Relaxed crystal structures

NaHF2 (Pnnm), relaxed in r2SCAN:
{"group": "Pnnm", "cell": {"a": 4.687, "b": 5.496, "c": 3.381}, "sites": [["Na", "2a", 0, 0, 0], ["H", "2c", 0, 0.5, 0], ["F", "4g", 0.1989, 0.3818, 0]]}

NaLiF2 (R-3m), relaxed in r2SCAN:
{"group": "R-3m", "cell": {"a": 3.033, "c": 15.076}, "sites": [["Na", "3a", 0, 0, 0], ["Li", "3b", 0, 0, 0.5], ["F", "6c", 0, 0, 0.2409]]}

Na3LiF4 (R-3m), relaxed in r2SCAN:
{"group": "R-3m", "cell": {"a": 3.143, "c": 31.062}, "sites": [["Li", "3a", 0, 0, 0], ["Na", "3b", 0, 0, 0.5], ["Na", "6c", 0, 0, 0.2541], ["F", "6c", 0, 0, 0.3689], ["F", "6c", 0, 0, 0.1229]]}

NaLi3F4 (R-3m), relaxed in r2SCAN:
{"group": "R-3m", "cell": {"a": 2.926, "c": 28.989}, "sites": [["Na", "3a", 0, 0, 0], ["Li", "3b", 0, 0, 0.5], ["Li", "6c", 0, 0, 0.245], ["F", "6c", 0, 0, 0.3825], ["F", "6c", 0, 0, 0.1275]]}
